Relaxed point defects in Zn3Ge3Ga4N10 (P21)

Each is one defect in a periodic cell, named by the atoms that it adds and removes. Nearby atoms may have rearranged, and its site needn't be the most stable one. Unless it was free, the lattice is the bulk crystal's, which may come from another functional.

Mg in place of one Ga atom (Ga31Ge24MgN80Zn24, charge -1), relaxed in r2SCAN:
160
Lattice="6.3948 -10.3788 -0.0462 6.3948 10.3788 -0.0462 -1.698 0 13.6836" pbc="T T T"
N 8.019 -5.755 0.786
Zn 7.947 -2.59 0.843
N 1.604 -0.565 0.807
N 8.018 -0.562 0.785
Zn 7.948 2.592 0.845
N 8.021 4.623 0.784
Ge 4.734 -7.787 0.908
N 4.67 -5.92 0.95
Zn 1.56 -2.59 0.885
Ge 4.735 -2.592 0.909
N 4.66 -0.726 0.948
N 11.062 -0.724 0.903
Zn 1.559 2.592 0.882
Ge 4.731 2.591 0.913
Ge 4.733 7.787 0.909
N 4.668 4.464 0.952
N 3.237 -3.326 1.737
N 9.632 -3.317 1.698
Ge 9.549 -0.001 1.729
N 3.23 1.866 1.735
N 9.633 1.868 1.699
N 6.278 -8.354 1.813
Ge 3.16 -5.189 1.77
Zn 6.356 -5.195 1.772
N 6.277 -3.176 1.807
Zn -0.038 -0.01 1.821
Ge 3.133 -0.009 1.772
Zn 6.349 -0.006 1.791
N 6.277 2.033 1.816
Ge 3.157 5.192 1.773
Zn 6.359 5.189 1.767
N 6.278 7.22 1.812
N 3.032 -0.586 3.511
N 9.52 -0.558 3.517
Ge 6.315 -7.778 3.61
N 3.117 -5.747 3.56
Zn 3.134 -2.575 3.612
Ge 6.333 -2.575 3.606
Zn 9.525 -2.589 3.577
N 6.405 -0.743 3.63
Zn 3.144 2.584 3.621
Ge 6.301 2.612 3.623
Zn 9.522 2.6 3.572
N 3.112 4.632 3.558
Ge 6.313 7.792 3.612
N 6.337 -5.907 3.665
N 6.35 4.493 3.654
N 6.317 9.661 3.666
Ga 11.128 0.007 4.449
N 4.817 -8.425 4.534
Ga 4.74 -5.173 4.491
Ga 7.929 -5.196 4.496
N 7.854 -3.257 4.481
N 1.449 -3.24 4.523
N 4.827 -3.235 4.532
Ga 1.53 -0.008 4.526
Mg 4.723 -0.008 4.483
Ga 7.92 -0.007 4.489
N 1.445 1.948 4.52
N 4.818 2.024 4.537
N 7.847 1.951 4.473
Ga 4.742 5.183 4.494
Ga 7.928 5.195 4.495
N 4.819 7.136 4.536
N 4.732 -5.821 6.321
N 7.959 -5.829 6.347
Ga 7.929 -2.585 6.309
N 11.125 -0.63 6.279
Ga 4.762 2.609 6.347
Ga 7.927 2.598 6.308
N 4.733 4.572 6.333
N 7.957 4.555 6.344
Ga 4.759 -7.77 6.356
Ga 1.541 -2.581 6.355
Ga 4.762 -2.566 6.362
N 4.734 -0.656 6.396
N 1.561 -0.629 6.39
N 7.957 -0.633 6.35
Ga 1.542 2.595 6.356
Ga 4.759 7.797 6.357
Ga 6.34 -5.179 7.227
N 3.138 -3.233 7.247
N 9.536 -3.224 7.201
Ga 6.322 0.003 7.231
Ga 9.557 0.009 7.226
N 3.142 1.963 7.249
N 9.537 1.964 7.198
Ga 6.34 5.204 7.229
N 6.365 -8.416 7.264
Ga 3.166 -5.179 7.272
N 6.372 -3.236 7.27
Ga -0.054 0.01 7.271
Ga 3.182 0.001 7.276
N 6.369 1.963 7.271
Ga 3.167 5.201 7.275
N 6.368 7.156 7.266
Ga 9.563 -2.592 9.045
Ga 9.563 2.598 9.043
Ga 6.359 -7.782 9.091
N 3.251 -5.833 9.113
N 6.274 -5.835 9.054
Ga 3.17 -2.588 9.089
Ga 6.359 -2.587 9.092
N -0.121 -0.642 9.099
N 3.241 -0.642 9.133
N 6.285 -0.642 9.075
N 9.643 -0.643 9.066
Ga 3.172 2.594 9.089
Ga 6.358 2.596 9.091
N 3.25 4.546 9.116
N 6.276 4.546 9.057
Ga 6.36 7.79 9.092
N 4.757 -8.497 9.92
N 4.758 -3.307 9.924
Ge 11.172 0.01 9.925
N 4.759 1.881 9.928
N 4.758 7.071 9.923
Ge 4.78 -5.178 9.976
Zn 7.961 -5.186 9.968
N 7.984 -3.154 10.028
Zn 1.565 0.007 10.017
Ge 4.78 0.006 9.982
Zn 7.964 0.006 9.974
N 7.985 2.039 10.028
Ge 4.78 5.199 9.978
Zn 7.963 5.194 9.968
N 1.587 -3.154 10.072
N 1.588 2.04 10.072
Zn 4.731 -7.781 11.812
N 4.811 -5.752 11.773
Zn 4.732 -2.591 11.818
Ge 7.933 -2.592 11.818
N 7.852 -0.725 11.844
N 4.811 -0.563 11.781
Zn 4.733 2.594 11.82
Ge 7.934 2.598 11.818
N 7.851 4.465 11.839
N 4.811 4.625 11.775
Zn 4.733 7.786 11.817
N 4.805 9.815 11.763
Ge 1.539 -2.591 11.862
N 1.452 -0.724 11.884
Ge 1.539 2.598 11.863
N 1.454 4.466 11.886
N 6.42 -3.317 12.634
N 6.422 1.872 12.635
N 6.419 7.06 12.63
Ge 6.356 -5.186 12.682
Ge -0.046 0.004 12.717
Ge 6.357 0.003 12.684
Zn 9.529 -0.002 12.704
N 0.021 1.874 12.671
Ge 6.358 5.192 12.681
Zn 3.133 -5.188 12.751
N 3.071 -3.16 12.797
Zn 3.13 -0.001 12.755
N 3.071 2.032 12.799
N 9.469 2.029 12.752
Zn 3.133 5.187 12.752
N 3.073 7.219 12.8

Mg in place of one Ga atom (Ga31Ge24MgN80Zn24, charge +1), loosely relaxed in r2SCAN:
160
Lattice="6.3948 -10.3788 -0.0462 6.3948 10.3788 -0.0462 -1.698 0 13.6836" pbc="T T T"
N 7.998 -5.733 0.799
N 1.573 -0.569 0.78
N 7.99 -0.559 0.783
Zn 7.95 2.612 0.838
N 8.011 4.627 0.782
Ge 4.726 -7.778 0.907
Zn 1.547 -2.596 0.878
Ge 4.724 -2.588 0.939
Zn 7.945 -2.595 0.864
N 11.021 -0.72 0.899
Zn 1.538 2.612 0.878
Ge 4.704 2.615 0.91
Ge 4.72 7.793 0.906
N 4.675 -5.904 0.966
N 4.642 -0.713 0.983
N 4.656 4.476 0.955
Zn 6.312 0.104 1.536
N 3.225 -3.327 1.738
N 9.625 -3.305 1.707
Ge 3.07 0.003 1.739
Ge 9.524 0.009 1.731
N 3.214 1.873 1.741
N 9.62 1.872 1.697
N 6.267 -8.358 1.807
Ge 3.148 -5.192 1.772
Zn 6.35 -5.162 1.803
Zn -0.072 -0.009 1.797
N 6.26 2.045 1.831
Ge 3.146 5.21 1.773
Zn 6.351 5.204 1.76
N 6.265 7.228 1.807
N 6.274 -3.076 1.895
N 2.922 -0.613 3.459
N 9.413 -0.563 3.519
N 9.48 4.599 3.506
Ge 6.294 -7.792 3.601
Zn 3.105 -2.592 3.606
Zn 9.5 -2.605 3.587
Ge 6.294 2.642 3.632
Zn 9.492 2.578 3.571
Zn 3.085 2.654 3.595
N 6.345 4.509 3.649
N 3.099 4.662 3.558
Ge 6.285 7.787 3.606
N 6.246 9.658 3.645
N 6.334 -5.925 3.672
Ge 6.254 -2.659 3.738
Mg 4.464 0.209 4.345
N 6.129 -0.869 4.425
N 4.795 -8.436 4.534
Ga 4.709 -5.271 4.491
Ga 7.921 -5.204 4.509
N 4.743 -3.362 4.527
N 7.838 -3.269 4.515
Ga 1.445 -0.007 4.482
Ga 11.07 -0.003 4.45
N 1.43 1.94 4.511
N 7.815 1.939 4.489
N 4.774 2.13 4.526
Ga 4.734 5.186 4.498
Ga 7.921 5.203 4.489
N 4.799 7.137 4.541
N 7.821 7.143 4.47
Ga 7.903 -0.001 4.606
N 5.363 -0.844 5.8
N 4.747 -5.846 6.336
Ga 4.833 -2.672 6.31
Ga 1.554 -2.601 6.341
Ga 7.973 -2.595 6.343
N 1.564 -0.639 6.349
N 11.156 -0.641 6.276
Ga 1.532 2.605 6.334
Ga 7.95 2.615 6.32
N 4.751 4.58 6.344
N 7.973 4.569 6.343
Ga 4.767 -7.787 6.364
N 7.979 -5.841 6.353
N 8.102 -0.651 6.412
Ga 4.792 2.636 6.351
Ga 4.776 7.785 6.365
Ga 6.36 -5.211 7.24
N 3.185 -3.193 7.222
N 9.568 -3.239 7.222
Ga 6.465 0.003 7.188
N 3.158 1.969 7.234
N 9.551 1.966 7.211
Ga 6.357 5.214 7.237
N 6.385 -8.426 7.267
Ga 3.188 -5.178 7.271
N 6.408 -3.274 7.279
Ga -0.065 0.009 7.276
Ga 9.636 0.018 7.273
N 6.38 1.95 7.261
Ga 3.183 5.199 7.286
N 6.396 7.162 7.272
Ga 2.968 0.094 7.36
N 6.268 -0.655 9
Ga 6.368 -7.784 9.098
N 3.257 -5.818 9.113
N 6.285 -5.844 9.068
Ga 3.188 -2.616 9.084
Ga 6.37 -2.608 9.088
Ga 9.581 -2.596 9.06
N 3.28 -0.654 9.068
N -0.105 -0.64 9.101
N 9.667 -0.649 9.09
Ga 3.185 2.616 9.11
Ga 6.374 2.602 9.088
Ga 9.575 2.609 9.052
N 3.257 4.548 9.123
N 6.288 4.546 9.057
Ga 6.372 7.79 9.101
N 4.768 -8.493 9.925
N 4.77 -3.307 9.928
Zn 7.97 0.003 9.949
Ge 11.184 0.015 9.94
N 4.771 1.884 9.918
N 4.776 7.069 9.931
Ge 4.79 -5.181 9.984
Zn 7.968 -5.181 9.98
N 7.99 -3.15 10.032
Zn 1.568 0.004 10.028
Ge 4.806 0.02 9.952
N 7.99 2.035 10.025
Ge 4.793 5.2 9.982
Zn 7.971 5.196 9.977
N 1.609 -3.144 10.076
N 1.605 2.031 10.072
N 4.807 -0.56 11.747
Zn 4.73 -7.773 11.818
N 4.808 -5.746 11.78
Zn 4.736 -2.594 11.822
Ge 7.93 -2.592 11.821
N 7.842 -0.722 11.824
Zn 4.733 2.601 11.82
Ge 7.935 2.6 11.816
N 7.856 4.467 11.845
N 4.811 4.625 11.776
Zn 4.735 7.785 11.823
N 4.804 9.815 11.766
Ge 1.549 -2.596 11.873
N 1.459 -0.725 11.884
Ge 1.539 2.604 11.865
N 1.452 4.469 11.896
N 6.418 1.873 12.634
N 6.426 7.06 12.628
Ge 6.35 -5.179 12.689
N 6.417 -3.308 12.652
Ge -0.054 0.012 12.701
Zn 3.121 0.005 12.727
Ge 6.356 0.009 12.656
Zn 9.52 0.007 12.696
N 0.024 1.879 12.673
Zn 3.134 5.196 12.748
Ge 6.358 5.193 12.678
Zn 3.135 -5.185 12.761
N 3.085 -3.146 12.826
N 3.073 2.032 12.807
N 9.465 2.035 12.754
N 3.07 7.226 12.801
